Relaxed point defects in W2Se7Ga3 (P-6)

Each is one defect in a periodic cell, named by the atoms that it adds and removes. Nearby atoms may have rearranged, and its site needn't be the most stable one. Unless it was free, the lattice is the bulk crystal's, which may come from another functional.

One interstitial W atom (Ga18Se42W13, charge -1, atomic moments summing to 0.7 μB), loosely relaxed in r2SCAN+rVV10:
73
Lattice="9.8391 5.6806 0 0 11.3613 0 0 0 15.1721" pbc="T T T"
W 6.55 11.386 0.003
W 9.832 11.383 0.002
Se 4.912 10.414 1.647
Se 3.262 1.914 1.676
Se 1.63 4.743 1.673
Se 8.189 4.742 1.666
Se 4.91 4.764 1.663
Se 3.247 7.592 1.664
Se 6.545 7.587 1.675
Se 9.807 7.592 1.66
Se 1.631 10.444 1.666
Se 8.192 10.443 1.676
Se 6.533 13.277 1.674
Se 9.824 13.276 1.676
Se 4.389 11.319 4.706
Se 1.039 1.946 5.131
Se 4.369 7.484 5.129
Se 4.339 3.804 5.155
Se 7.656 5.659 5.246
Se 7.631 9.429 5.234
Se 1.045 9.46 5.175
Se 1.027 5.711 5.29
Se 7.589 13.246 5.294
Ga 2.264 11.418 6.132
Ga 5.338 9.479 6.19
Ga 5.255 13.159 6.247
Ga 2.176 3.778 6.34
Ga 5.449 5.649 6.35
Ga 2.212 7.624 6.342
Ga 8.749 7.565 6.372
Ga 8.648 11.34 6.44
Ga 8.74 15.117 6.384
W 4.318 11.272 7.602
Ga 2.308 3.709 8.765
Ga 5.505 5.656 8.777
Ga 8.808 7.555 8.809
Ga 2.337 7.653 8.768
Ga 8.803 15.114 8.811
Ga 8.848 11.323 8.864
Ga 5.578 12.986 8.936
Ga 5.655 9.67 8.987
Ga 2.259 11.343 8.997
Se 4.489 3.717 9.892
Se 1.262 5.683 9.873
Se 7.694 5.659 9.922
Se 4.513 7.585 9.917
Se 1.125 1.905 9.993
Se 1.108 9.423 9.997
Se 7.78 13.226 10.017
Se 7.827 9.418 10.086
Se 4.361 11.34 10.459
Se 3.262 1.915 13.492
Se 1.625 4.742 13.497
Se 8.19 4.739 13.495
Se 4.907 4.76 13.495
Se 3.25 7.591 13.49
Se 6.545 7.59 13.486
Se 9.809 7.596 13.501
Se 1.633 10.445 13.494
Se 4.915 10.417 13.522
Se 8.19 10.448 13.504
Se 6.53 13.274 13.499
Se 9.823 13.272 13.492
W 1.62 2.854 15.17
W 4.896 2.865 15.17
W 3.259 5.699 15.166
W 6.552 5.7 15.165
W 9.822 5.697 15.166
W 1.616 8.548 15.166
W 4.9 8.517 15.167
W 8.171 8.549 15.168
W 3.268 11.386 15.169
W 8.18 14.212 15.169

One interstitial W atom (Ga18Se42W13, charge -3, atomic moments summing to 0.7 μB), loosely relaxed in r2SCAN+rVV10:
73
Lattice="9.8391 5.6806 0 0 11.3613 0 0 0 15.1721" pbc="T T T"
Se 1.648 4.533 1.636
Se 4.968 4.576 1.559
Se 0 7.372 1.632
Se 3.283 7.37 1.625
Se 6.569 7.375 1.611
Se 9.805 7.359 1.584
Se 1.643 10.216 1.64
Se 4.935 10.171 1.601
Se 8.21 10.214 1.626
Se 6.558 13.05 1.643
Se 8.208 15.898 1.618
Se 3.276 13.063 1.704
Se 3.998 4.209 4.308
Se 0.741 2.139 4.626
Se 4.596 11.325 4.591
W 3.233 1.983 4.791
Se 1.044 5.783 5.374
Se 7.652 5.831 5.366
Se 4.428 7.531 5.448
Se 7.586 9.624 5.402
Se 1.203 9.686 5.429
Se 7.536 13.517 5.36
Ga 2.267 3.701 6.416
Ga 2.205 7.672 6.441
Ga 8.843 7.73 6.4
Ga 5.293 9.672 6.364
Ga 8.66 11.597 6.413
Ga 5.185 14.017 6.438
Ga 8.799 15.321 6.435
Ga 5.464 5.336 6.519
Ga 2.394 11.707 6.533
Ga 5.411 9.742 8.825
Ga 8.742 11.61 8.841
Ga 5.458 13.514 8.849
Ga 2.272 4.02 8.85
Ga 5.53 5.959 8.898
Ga 2.219 7.756 8.869
Ga 8.851 7.762 8.85
Ga 8.763 15.364 8.869
Ga 2.242 11.538 8.961
Se 7.656 9.663 9.915
Se 1.091 5.87 10.01
Se 1.102 9.621 10.041
Se 7.674 13.484 10.045
Se 1.16 2.134 10.059
Se 4.38 4.035 10.109
Se 7.766 5.912 10.081
Se 4.384 7.86 10.063
Se 4.425 11.589 10.125
Se 0.001 1.692 13.443
Se 3.259 7.367 13.439
Se 6.566 7.387 13.399
Se 8.207 10.241 13.442
Se 8.224 15.868 13.424
Se 1.644 4.51 13.453
Se 4.934 4.533 13.457
Se 0 7.377 13.453
Se 1.672 10.222 13.465
Se 4.916 10.213 13.458
Se 3.281 13.059 13.467
Se 6.538 13.055 13.466
W 1.641 2.627 15.142
W 0.007 5.481 15.122
W 3.277 5.484 15.115
W 6.602 5.502 15.076
W 1.638 8.323 15.13
W 4.922 8.294 15.096
W 8.186 8.338 15.096
W 0.007 11.15 15.107
W 3.286 11.174 15.148
W 6.562 11.159 15.128
W 4.912 14 15.146
W 8.195 13.996 15.127

One interstitial Se atom (Ga18Se43W12, charge -2), loosely relaxed in r2SCAN+rVV10:
73
Lattice="9.8391 5.6806 0 0 11.3613 0 0 0 15.1721" pbc="T T T"
Se 4.827 10.706 1.636
Se 3.173 2.202 1.67
Se 1.538 5.039 1.659
Se 4.813 5.047 1.663
Se 8.098 5.038 1.657
Se 3.155 7.89 1.656
Se 6.455 7.879 1.664
Se 9.724 7.89 1.662
Se 1.536 10.732 1.668
Se 8.099 10.736 1.661
Se 6.442 13.57 1.664
Se 9.731 13.565 1.665
Se 4.233 11.453 4.81
Se 4.427 7.225 4.989
Se 7.848 9.206 4.987
Se 1.119 1.728 5.25
Se 4.432 3.636 5.255
Se 7.749 5.419 5.346
Se 1.223 9.259 5.304
Se 7.671 12.982 5.31
Se 1.149 5.493 5.353
Ga 5.453 9.408 5.53
Ga 2.271 3.557 6.419
Ga 2.386 7.379 6.408
Ga 8.749 11.051 6.407
Ga 2.307 11.236 6.415
Ga 5.405 13.028 6.402
Ga 8.856 14.851 6.419
Ga 5.567 5.569 6.479
Ga 8.713 7.383 6.487
Se 5.101 9.958 7.741
Ga 6.269 7.991 8.332
Ga 2.461 7.331 8.846
Ga 8.743 10.954 8.841
Ga 8.885 14.795 8.828
Ga 2.287 3.526 8.87
Ga 5.508 5.343 8.897
Ga 8.94 7.328 8.91
Ga 2.421 11.189 8.896
Ga 5.393 12.875 8.881
Se 7.789 5.342 9.904
Se 1.151 5.47 9.873
Se 1.256 9.209 9.909
Se 7.694 12.924 9.894
Se 4.442 3.493 10.043
Se 1.232 1.662 10.067
Se 4.501 7.172 10.142
Se 7.827 9.129 10.138
Se 4.301 11.353 10.376
Se 3.172 2.198 13.481
Se 1.54 5.035 13.49
Se 4.814 5.048 13.484
Se 8.099 5.039 13.496
Se 3.157 7.888 13.483
Se 6.456 7.879 13.481
Se 9.723 7.89 13.489
Se 1.538 10.736 13.48
Se 4.824 10.71 13.509
Se 8.098 10.733 13.481
Se 6.441 13.571 13.481
Se 9.73 13.566 13.479
W 1.533 3.144 15.162
W 4.802 3.154 15.16
W 3.172 5.993 15.159
W 6.454 5.989 15.161
W 9.735 5.996 15.162
W 1.521 8.842 15.157
W 4.811 8.811 15.157
W 8.085 8.84 15.16
W 3.175 11.674 15.162
W 6.461 11.678 15.158
W 9.737 11.674 15.158
W 8.089 14.506 15.16

One interstitial Se atom (Ga18Se43W12, charge -4), loosely relaxed in r2SCAN+rVV10:
73
Lattice="9.8391 5.6806 0 0 11.3613 0 0 0 15.1721" pbc="T T T"
Se 0.285 2.24 1.627
Se 1.943 5.074 1.646
Se 8.508 5.079 1.641
Se 0.298 7.911 1.642
Se 3.565 7.939 1.633
Se 6.851 7.909 1.632
Se 1.912 10.767 1.624
Se 5.24 10.755 1.617
Se 8.499 10.766 1.64
Se 6.857 13.605 1.646
Se 3.567 2.218 1.654
Se 5.213 5.084 1.655
Se 3.632 10.77 4.32
Se 7.569 9.067 4.95
Se 4.011 7.192 5.179
Se 0.887 1.656 5.316
Se 4.052 3.653 5.323
Se 0.654 5.465 5.342
Se 0.597 9.168 5.273
Se 7.312 5.341 5.385
Ga 5.147 9.356 5.426
Se 6.945 12.863 5.494
Ga 1.869 3.61 6.423
Ga 8.487 7.242 6.439
Ga 1.794 7.405 6.354
Ga 8.211 10.977 6.441
Ga 8.35 14.687 6.428
Ga 2.707 11.627 6.452
Ga 5.159 5.522 6.565
Ga 4.711 13.077 6.793
Se 5.226 10.242 7.589
Ga 5.877 8.021 8.281
Ga 1.92 7.295 8.794
Ga 2.155 11.054 8.8
Ga 1.913 3.501 8.888
Ga 8.528 7.253 8.885
Ga 8.335 10.911 8.874
Ga 8.443 14.745 8.854
Ga 5.067 5.339 8.978
Ga 5.072 13.022 9.211
Se 0.75 5.419 9.934
Se 0.827 9.2 9.921
Se 0.879 1.55 9.953
Se 7.361 5.313 9.967
Se 4.039 7.308 9.998
Se 7.431 12.87 10.099
Se 7.485 9.052 10.178
Se 3.946 3.621 10.3
Se 3.947 11.27 10.442
Se 1.939 10.765 13.438
Se 8.501 10.765 13.446
Se 3.575 2.219 13.471
Se 0.287 2.255 13.456
Se 1.948 5.074 13.463
Se 5.212 5.079 13.469
Se 8.496 5.072 13.454
Se 0.288 7.909 13.454
Se 3.563 7.927 13.465
Se 6.853 7.902 13.46
Se 5.231 10.759 13.461
Se 6.841 13.622 13.475
W 0.289 0.349 15.114
W 1.938 3.18 15.139
W 0.3 6.019 15.135
W 3.574 6.031 15.142
W 6.857 6.015 15.14
W 1.92 8.878 15.13
W 5.216 8.861 15.128
W 8.484 8.875 15.132
W 3.573 11.693 15.138
W 6.869 11.717 15.127
W 8.498 14.548 15.14
W 5.201 3.186 15.154

One interstitial Se atom (Ga18Se43W12, charge +1, atomic moments summing to 0.7 μB), relaxed in r2SCAN+rVV10:
73
Lattice="9.8391 5.6806 0 0 11.3613 0 0 0 15.1721" pbc="T T T"
Se 4.917 10.369 1.544
Se 6.56 13.224 1.505
Se 0 1.881 1.579
Se 1.654 4.702 1.58
Se 4.939 4.715 1.59
Se 3.29 7.549 1.582
Se 6.572 7.549 1.584
Se 0.026 7.552 1.595
Se 1.666 10.407 1.581
Se 8.211 10.401 1.581
Se 3.267 13.237 1.56
Se 8.226 16.068 1.591
Se 5.532 12.228 3.666
Se 1.052 1.937 5.233
Se 4.349 7.58 5.239
Se 1.056 9.494 5.236
Se 7.617 9.491 5.233
Se 4.339 3.808 5.29
Se 1.049 5.714 5.256
Se 7.611 5.712 5.271
Se 7.656 13.342 5.38
Se 4.367 11.349 5.646
Ga 2.145 3.825 6.414
Ga 5.421 5.704 6.427
Ga 2.161 7.605 6.402
Ga 8.7 7.608 6.4
Ga 1.976 11.403 6.442
Ga 8.716 11.366 6.426
Ga 5.535 9.318 6.489
Ga 8.763 15.25 6.47
Ga 5.488 13.427 6.579
Ga 2.151 3.808 8.842
Ga 2.164 7.595 8.835
Ga 8.708 7.599 8.838
Ga 5.419 5.694 8.862
Ga 5.462 9.435 8.904
Ga 2.14 11.385 8.874
Ga 8.703 11.374 8.856
Ga 8.731 15.194 8.899
Ga 5.46 13.322 8.981
Se 1.058 1.92 9.986
Se 4.303 3.831 10.049
Se 1.056 5.708 9.971
Se 7.605 5.721 10.003
Se 4.332 7.573 10.022
Se 1.085 9.475 10.01
Se 7.639 9.475 10.026
Se 4.342 11.366 9.963
Se 7.673 13.277 10.04
Se 1.659 4.71 13.413
Se 4.944 4.733 13.414
Se 3.273 7.543 13.413
Se 6.579 7.539 13.399
Se 0.026 7.555 13.403
Se 9.83 7.552 13.41
Se 1.654 10.401 13.415
Se 4.933 10.367 13.392
Se 8.233 10.399 13.401
Se 3.283 13.238 13.382
Se 6.565 13.238 13.424
Se 8.228 16.065 13.413
W 1.637 2.816 15.067
W 4.898 2.834 15.069
W 0.016 5.665 15.085
W 3.296 5.657 15.088
W 6.585 5.653 15.089
W 1.651 8.506 15.09
W 4.93 8.469 15.063
W 8.201 8.51 15.08
W 0.013 11.344 15.089
W 3.298 11.349 15.064
W 6.573 11.308 15.056
W 8.245 14.186 15.078

One interstitial Se atom (Ga18Se43W12, charge -1, atomic moments summing to 0.6 μB), loosely relaxed in r2SCAN+rVV10:
73
Lattice="9.8391 5.6806 0 0 11.3613 0 0 0 15.1721" pbc="T T T"
Se 4.843 10.698 1.635
Se 3.188 2.191 1.67
Se 1.554 5.03 1.662
Se 4.83 5.037 1.666
Se 8.115 5.028 1.659
Se 3.171 7.882 1.656
Se 6.47 7.87 1.663
Se 9.739 7.88 1.663
Se 1.553 10.724 1.669
Se 8.114 10.728 1.66
Se 6.457 13.559 1.666
Se 9.747 13.556 1.669
Se 4.246 11.409 4.825
Se 7.857 9.197 4.947
Se 4.407 7.227 4.984
Se 1.131 1.709 5.248
Se 4.429 3.623 5.245
Se 7.735 5.424 5.316
Se 1.132 5.494 5.333
Se 1.197 9.248 5.281
Se 7.667 12.972 5.302
Ga 5.486 9.36 5.502
Ga 2.256 3.576 6.406
Ga 5.53 5.526 6.41
Ga 2.355 7.377 6.394
Ga 8.762 7.386 6.406
Ga 8.734 11.035 6.394
Ga 2.303 11.193 6.397
Ga 5.416 13.011 6.39
Ga 8.837 14.854 6.409
Se 5.173 9.972 7.711
Ga 2.271 3.538 8.839
Ga 2.391 7.343 8.837
Ga 6.131 8.215 8.844
Ga 8.724 10.99 8.833
Ga 8.871 14.805 8.82
Ga 5.533 5.422 8.851
Ga 8.843 7.338 8.858
Ga 2.403 11.167 8.862
Ga 5.384 12.907 8.859
Se 7.773 5.356 9.912
Se 1.133 5.468 9.868
Se 1.231 9.219 9.92
Se 7.672 12.941 9.89
Se 1.168 1.653 9.955
Se 4.454 3.553 9.962
Se 4.412 7.141 10.235
Se 7.896 9.166 10.263
Se 4.25 11.423 10.356
Se 3.186 2.192 13.484
Se 1.556 5.027 13.494
Se 4.83 5.037 13.49
Se 8.115 5.028 13.501
Se 3.169 7.88 13.491
Se 6.471 7.867 13.486
Se 9.742 7.88 13.492
Se 1.553 10.726 13.483
Se 4.839 10.701 13.507
Se 8.116 10.726 13.488
Se 6.457 13.563 13.485
Se 9.745 13.557 13.483
W 1.548 3.136 15.165
W 4.818 3.144 15.164
W 3.188 5.983 15.163
W 6.471 5.978 15.165
W 9.752 5.986 15.165
W 1.535 8.834 15.161
W 4.826 8.804 15.158
W 8.102 8.83 15.161
W 3.191 11.665 15.162
W 6.476 11.67 15.158
W 9.756 11.666 15.162
W 8.104 14.495 15.164

Ga in place of one W atom (Ga19Se42W11, charge -1, atomic moments summing to 1.7 μB), loosely relaxed in r2SCAN+rVV10:
72
Lattice="9.8391 5.6806 0 0 11.3613 0 0 0 15.1721" pbc="T T T"
Ga 0.015 11.352 -0.001
Se 6.587 7.553 1.649
Se 9.838 7.635 1.629
Se 1.7 10.396 1.633
Se 9.838 13.288 1.645
Se 8.122 16.022 1.631
Se 3.261 1.884 1.668
Se 4.872 4.717 1.689
Se 1.638 4.766 1.695
Se 3.311 7.548 1.709
Se 4.957 10.369 1.695
Se 8.203 10.466 1.694
Se 6.49 13.215 1.694
Se 1.1 1.89 5.211
Se 4.373 3.782 5.23
Se 1.094 5.685 5.231
Se 7.657 5.684 5.212
Se 4.383 7.573 5.23
Se 1.094 9.466 5.211
Se 7.654 9.461 5.223
Se 4.371 11.365 5.22
Se 7.662 13.254 5.22
Ga 2.182 3.779 6.368
Ga 5.48 5.678 6.369
Ga 2.188 7.585 6.368
Ga 8.755 7.57 6.367
Ga 5.47 9.474 6.368
Ga 2.184 11.36 6.367
Ga 8.745 11.359 6.369
Ga 5.474 13.253 6.367
Ga 8.752 15.154 6.366
Ga 2.183 3.781 8.798
Ga 5.48 5.679 8.799
Ga 2.188 7.584 8.797
Ga 8.752 7.569 8.802
Ga 5.469 9.474 8.798
Ga 2.183 11.361 8.802
Ga 8.744 11.36 8.799
Ga 5.474 13.254 8.797
Ga 8.748 15.155 8.801
Se 4.374 3.782 9.938
Se 1.093 5.685 9.936
Se 4.383 7.574 9.938
Se 7.653 9.461 9.946
Se 4.373 11.366 9.945
Se 7.661 13.255 9.948
Se 1.099 1.893 9.955
Se 7.655 5.684 9.959
Se 1.092 9.463 9.953
Se 3.261 1.884 13.499
Se 0 1.952 13.539
Se 4.87 4.717 13.477
Se 1.637 4.766 13.473
Se 3.31 7.549 13.458
Se 6.586 7.553 13.516
Se 1.701 10.396 13.534
Se 4.955 10.37 13.472
Se 8.203 10.467 13.472
Se 6.49 13.217 13.473
Se 9.838 13.288 13.523
Se 8.124 16.023 13.536
W 4.891 2.832 15.169
W 1.683 2.928 15.17
W 6.444 5.639 15.169
W 0.005 5.691 15.17
W 3.256 5.696 15.17
W 1.741 8.443 15.17
W 4.916 8.5 15.169
W 8.174 8.634 15.168
W 6.543 11.336 15.169
W 3.402 11.358 15.17
W 8.089 14.103 15.17

Ga in place of one W atom (Ga19Se42W11, charge -3), relaxed in r2SCAN+rVV10:
72
Lattice="9.8391 5.6806 0 0 11.3613 0 0 0 15.1721" pbc="T T T"
Se 9.828 7.637 1.628
Se 1.694 10.389 1.618
Se 8.148 16.04 1.628
Se 4.892 4.716 1.688
Se 1.644 4.76 1.696
Se 3.309 7.544 1.694
Se 0.003 7.59 1.653
Se 6.572 7.558 1.654
Se 4.964 10.374 1.697
Se 8.205 10.461 1.687
Se 3.26 13.238 1.653
Se 6.507 13.229 1.696
Se 1.092 1.894 5.202
Se 4.365 3.784 5.223
Se 1.082 5.688 5.221
Se 7.649 5.686 5.199
Se 4.375 7.577 5.218
Se 1.09 9.471 5.2
Se 7.644 9.464 5.218
Se 4.364 11.368 5.211
Se 7.655 13.259 5.216
Ga 2.174 3.785 6.365
Ga 5.474 5.681 6.366
Ga 2.18 7.586 6.367
Ga 8.747 7.571 6.362
Ga 5.458 9.474 6.365
Ga 2.179 11.364 6.366
Ga 8.736 11.363 6.371
Ga 5.467 13.256 6.367
Ga 8.747 15.157 6.367
Ga 2.18 3.778 8.799
Ga 5.482 5.676 8.803
Ga 2.189 7.583 8.804
Ga 8.751 7.568 8.801
Ga 5.468 9.471 8.801
Ga 2.185 11.356 8.806
Ga 8.745 11.362 8.807
Ga 5.475 13.251 8.803
Ga 8.752 15.154 8.809
Se 4.369 3.78 9.946
Se 1.093 5.681 9.949
Se 4.385 7.571 9.948
Se 1.096 1.89 9.963
Se 7.659 5.686 9.973
Se 1.097 9.462 9.972
Se 7.653 9.459 9.951
Se 4.373 11.364 9.956
Se 7.659 13.257 9.961
Se 4.891 4.716 13.476
Se 1.642 4.759 13.469
Se 3.309 7.543 13.469
Se 0.002 7.589 13.512
Se 6.573 7.558 13.509
Se 9.829 7.633 13.539
Se 1.702 10.385 13.539
Se 4.966 10.375 13.467
Se 8.206 10.462 13.477
Se 3.259 13.238 13.511
Se 6.508 13.231 13.469
Se 8.151 16.041 13.54
W 4.902 2.832 15.168
W 1.674 2.935 15.17
W 0.011 5.69 15.169
W 3.272 5.679 15.168
W 6.459 5.663 15.168
W 1.712 8.431 15.167
W 4.925 8.503 15.168
W 8.148 8.621 15.167
W 3.403 11.334 15.167
Ga 0.007 11.362 15.169
W 6.547 11.358 15.168
W 8.122 14.099 15.17

Ga in place of one W atom (Ga19Se42W11, charge -2, atomic moments summing to 0.8 μB), relaxed in r2SCAN+rVV10:
72
Lattice="9.8391 5.6806 0 0 11.3613 0 0 0 15.1721" pbc="T T T"
W 8.142 14.085 -0.001
Se 6.601 7.543 1.635
Se 9.834 7.653 1.626
Se 1.68 10.399 1.628
Se 8.137 16.028 1.626
Se 4.87 4.713 1.696
Se 1.641 4.759 1.692
Se 0.009 7.582 1.666
Se 3.306 7.552 1.691
Se 4.957 10.372 1.694
Se 8.197 10.481 1.697
Se 3.268 13.237 1.665
Se 6.507 13.232 1.692
Se 1.096 1.89 5.208
Se 4.372 3.783 5.231
Se 1.09 5.686 5.226
Se 7.653 5.683 5.206
Se 4.379 7.573 5.223
Se 1.093 9.466 5.206
Se 7.65 9.46 5.221
Se 4.368 11.363 5.216
Se 7.66 13.256 5.22
Ga 2.179 3.781 6.366
Ga 5.478 5.682 6.369
Ga 2.185 7.585 6.367
Ga 8.751 7.569 6.365
Ga 5.464 9.472 6.367
Ga 2.181 11.361 6.367
Ga 8.741 11.359 6.369
Ga 5.471 13.25 6.366
Ga 8.751 15.155 6.365
Ga 2.18 3.781 8.797
Ga 5.48 5.68 8.8
Ga 2.181 7.583 8.799
Ga 8.749 7.569 8.802
Ga 5.468 9.474 8.8
Ga 2.181 11.363 8.804
Ga 8.743 11.362 8.801
Ga 5.472 13.252 8.799
Ga 8.749 15.152 8.803
Se 4.371 3.782 9.937
Se 1.091 5.682 9.943
Se 4.377 7.574 9.938
Se 7.653 9.462 9.948
Se 1.095 1.895 9.959
Se 7.655 5.681 9.963
Se 1.092 9.465 9.96
Se 4.371 11.365 9.95
Se 7.657 13.255 9.952
Se 4.869 4.713 13.47
Se 1.64 4.76 13.474
Se 6.6 7.543 13.531
Se 0.008 7.582 13.502
Se 3.305 7.553 13.476
Se 9.835 7.651 13.541
Se 1.684 10.397 13.537
Se 4.956 10.372 13.473
Se 8.197 10.483 13.469
Se 3.268 13.236 13.502
Se 6.508 13.233 13.475
Se 8.138 16.028 13.542
W 4.895 2.837 15.169
W 1.695 2.925 15.17
W 6.445 5.609 15.169
W 0.003 5.692 15.17
W 3.268 5.688 15.169
W 1.692 8.436 15.17
W 4.925 8.503 15.169
W 8.187 8.663 15.168
W 3.39 11.347 15.17
Ga 0.014 11.356 15.169
W 6.536 11.356 15.169

Ga in place of one Se atom (Ga19Se41W12, charge +1), relaxed in r2SCAN+rVV10:
72
Lattice="9.8391 5.6806 0 0 11.3613 0 0 0 15.1721" pbc="T T T"
W 0.012 5.683 0.014
W 6.566 5.683 0.012
W 1.641 8.549 0.019
W 4.909 8.525 0.013
W 8.196 8.542 0.009
W 8.185 14.206 0.018
Se 0.076 1.914 1.635
Se 1.689 4.642 1.643
Se 4.882 4.669 1.634
Se 1.701 10.526 1.647
Se 4.877 10.492 1.634
Se 6.443 13.269 1.642
Se 0.002 7.583 1.695
Se 3.268 7.555 1.672
Se 6.561 7.582 1.692
Se 8.184 10.447 1.669
Se 8.229 16.11 1.671
Ga 3.296 13.134 2.815
Se 4.378 3.784 5.246
Se 1.091 5.67 5.204
Se 7.651 5.672 5.211
Se 4.378 7.558 5.213
Se 7.65 9.447 5.214
Se 1.092 9.454 5.206
Se 7.652 13.237 5.208
Se 1.077 1.874 5.255
Se 4.379 11.317 5.275
Ga 2.175 3.787 6.374
Ga 5.487 5.695 6.381
Ga 2.187 7.564 6.355
Ga 8.715 7.559 6.386
Ga 5.488 9.411 6.397
Ga 2.171 11.332 6.39
Ga 8.747 11.344 6.357
Ga 5.478 13.243 6.377
Ga 8.744 15.137 6.355
Ga 2.182 3.781 8.803
Ga 5.47 5.67 8.813
Ga 2.184 7.57 8.79
Ga 8.746 7.564 8.817
Ga 5.475 9.447 8.824
Ga 8.745 11.349 8.79
Ga 2.177 11.351 8.817
Ga 5.471 13.248 8.804
Ga 8.744 15.142 8.791
Se 4.367 3.77 9.944
Se 1.089 5.679 9.937
Se 1.084 9.449 9.946
Se 4.372 11.353 9.939
Se 7.662 13.242 9.938
Se 1.097 1.888 9.951
Se 7.654 5.668 9.955
Se 4.367 7.556 9.954
Se 7.66 9.456 9.959
Se 3.28 1.903 13.311
Se 1.632 4.716 13.477
Se 4.942 4.737 13.483
Se 0.002 7.589 13.522
Se 3.265 7.585 13.52
Se 6.556 7.581 13.511
Se 9.834 7.605 13.48
Se 1.67 10.427 13.484
Se 4.904 10.412 13.485
Se 8.208 10.438 13.513
Se 6.54 13.288 13.484
Se 8.208 16.091 13.519
W 1.739 2.784 15.078
W 4.807 2.798 15.083
W 3.283 11.497 15.082
W 0.034 0.03 15.154
W 3.275 5.652 15.153
W 6.531 11.391 15.153

Ga in place of one Se atom (Ga19Se41W12, charge +3), loosely relaxed in r2SCAN+rVV10:
72
Lattice="9.8391 5.6806 0 0 11.3613 0 0 0 15.1721" pbc="T T T"
W 1.791 2.812 0.038
W 3.455 5.646 0.034
W 0.182 5.663 0.032
W 6.74 5.659 0.032
W 1.819 8.489 0.042
W 5.082 8.477 0.042
W 8.353 8.512 0.033
W 3.462 11.341 0.028
W 0.168 11.355 0.039
W 6.745 11.353 0.039
W 5.107 14.186 0.036
W 8.378 14.178 0.034
Se 0.14 1.886 1.7
Se 1.814 4.708 1.703
Se 5.107 4.719 1.703
Se 0.174 7.548 1.71
Se 3.444 7.529 1.708
Se 6.73 7.544 1.71
Se 1.811 10.398 1.705
Se 5.113 10.38 1.712
Se 8.387 10.407 1.706
Se 3.451 13.25 1.703
Se 6.741 13.243 1.703
Se 8.373 16.068 1.703
Ga 3.44 11.373 3.678
Se 7.469 5.684 5.144
Se 0.93 1.896 5.226
Se 4.206 3.742 5.193
Se 0.918 5.682 5.152
Se 4.207 7.619 5.229
Se 0.919 9.458 5.201
Se 7.449 9.492 5.206
Se 7.451 13.227 5.221
Ga 2.009 3.818 6.345
Ga 5.329 5.674 6.338
Ga 8.537 7.555 6.335
Ga 8.545 15.187 6.34
Ga 1.997 7.551 6.352
Ga 2.008 11.353 6.351
Ga 8.607 11.352 6.358
Ga 5.384 9.339 6.494
Ga 5.375 13.395 6.477
Ga 2.009 3.834 8.774
Ga 5.309 5.677 8.775
Ga 2.003 7.557 8.782
Ga 8.557 7.563 8.771
Ga 2.087 11.368 8.84
Ga 8.615 11.359 8.79
Ga 8.57 15.182 8.773
Ga 5.29 9.526 8.949
Ga 5.284 13.235 8.931
Se 0.93 1.897 9.864
Se 4.192 3.81 9.935
Se 7.474 5.689 9.936
Se 4.204 7.571 9.908
Se 0.935 9.484 9.886
Se 7.513 9.466 9.944
Se 7.517 13.262 9.915
Se 0.928 5.693 9.979
Se 4.192 11.38 10.076
Se 0.157 1.875 13.532
Se 1.819 4.698 13.533
Se 5.107 4.712 13.53
Se 3.448 7.542 13.538
Se 0.184 7.554 13.53
Se 6.726 7.553 13.529
Se 1.821 10.396 13.545
Se 5.102 10.382 13.55
Se 8.379 10.404 13.531
Se 3.453 13.234 13.54
Se 6.735 13.233 13.535
Se 8.386 16.071 13.533

Ga in place of one Se atom (Ga19Se41W12, charge -3), loosely relaxed in r2SCAN+rVV10:
72
Lattice="9.8391 5.6806 0 0 11.3613 0 0 0 15.1721" pbc="T T T"
W 1.704 2.824 0.063
W 0.042 5.667 0.065
W 3.304 5.662 0.063
W 6.601 5.66 0.074
W 1.673 8.513 0.063
W 4.957 8.478 0.067
W 8.202 8.52 0.076
W 0.033 11.309 0.069
W 3.331 11.34 0.063
W 6.607 11.339 0.063
W 4.945 14.179 0.062
W 8.225 14.181 0.064
Se 1.672 4.691 1.739
Se 4.954 4.718 1.73
Se 0.036 7.56 1.737
Se 3.299 7.552 1.735
Se 1.683 10.418 1.74
Se 4.97 10.376 1.728
Se 8.26 10.393 1.745
Se 3.306 13.228 1.747
Se 6.581 13.232 1.732
Se 8.248 16.075 1.748
Ga 0.018 1.874 1.793
Se 6.613 7.546 1.762
Se 0.641 1.897 4.189
Se 4.323 3.757 5.224
Se 7.496 5.633 5.203
Se 4.291 7.592 5.242
Se 7.48 9.548 5.209
Se 4.33 11.441 5.193
Se 7.681 13.263 5.195
Se 1.106 5.551 5.302
Se 1.095 9.603 5.293
Ga 8.794 7.589 5.982
Ga 2.121 3.305 6.337
Ga 8.741 11.354 6.333
Ga 2.104 11.901 6.278
Ga 5.492 13.275 6.339
Ga 8.741 15.176 6.33
Ga 5.343 5.667 6.382
Ga 2.087 7.587 6.364
Ga 5.32 9.533 6.371
Ga 8.886 7.582 8.506
Ga 2.193 11.373 8.711
Ga 2.199 3.83 8.757
Ga 5.426 5.698 8.799
Ga 2.148 7.595 8.799
Ga 5.418 9.51 8.787
Ga 8.752 11.389 8.761
Ga 5.48 13.275 8.786
Ga 8.746 15.15 8.756
Se 7.686 5.764 9.779
Se 7.686 9.404 9.761
Se 1.064 1.912 9.915
Se 4.352 7.603 9.948
Se 1.062 9.481 9.942
Se 7.661 13.268 9.94
Se 4.407 3.789 9.98
Se 1.063 5.717 9.968
Se 4.387 11.405 9.967
Se 3.329 13.221 13.548
Se 0.024 1.872 13.626
Se 1.674 4.716 13.558
Se 4.96 4.722 13.575
Se 6.589 7.539 13.56
Se 0.034 7.559 13.564
Se 3.305 7.555 13.568
Se 1.695 10.4 13.559
Se 4.968 10.375 13.571
Se 8.246 10.409 13.558
Se 6.584 13.232 13.568
Se 8.222 16.066 13.557
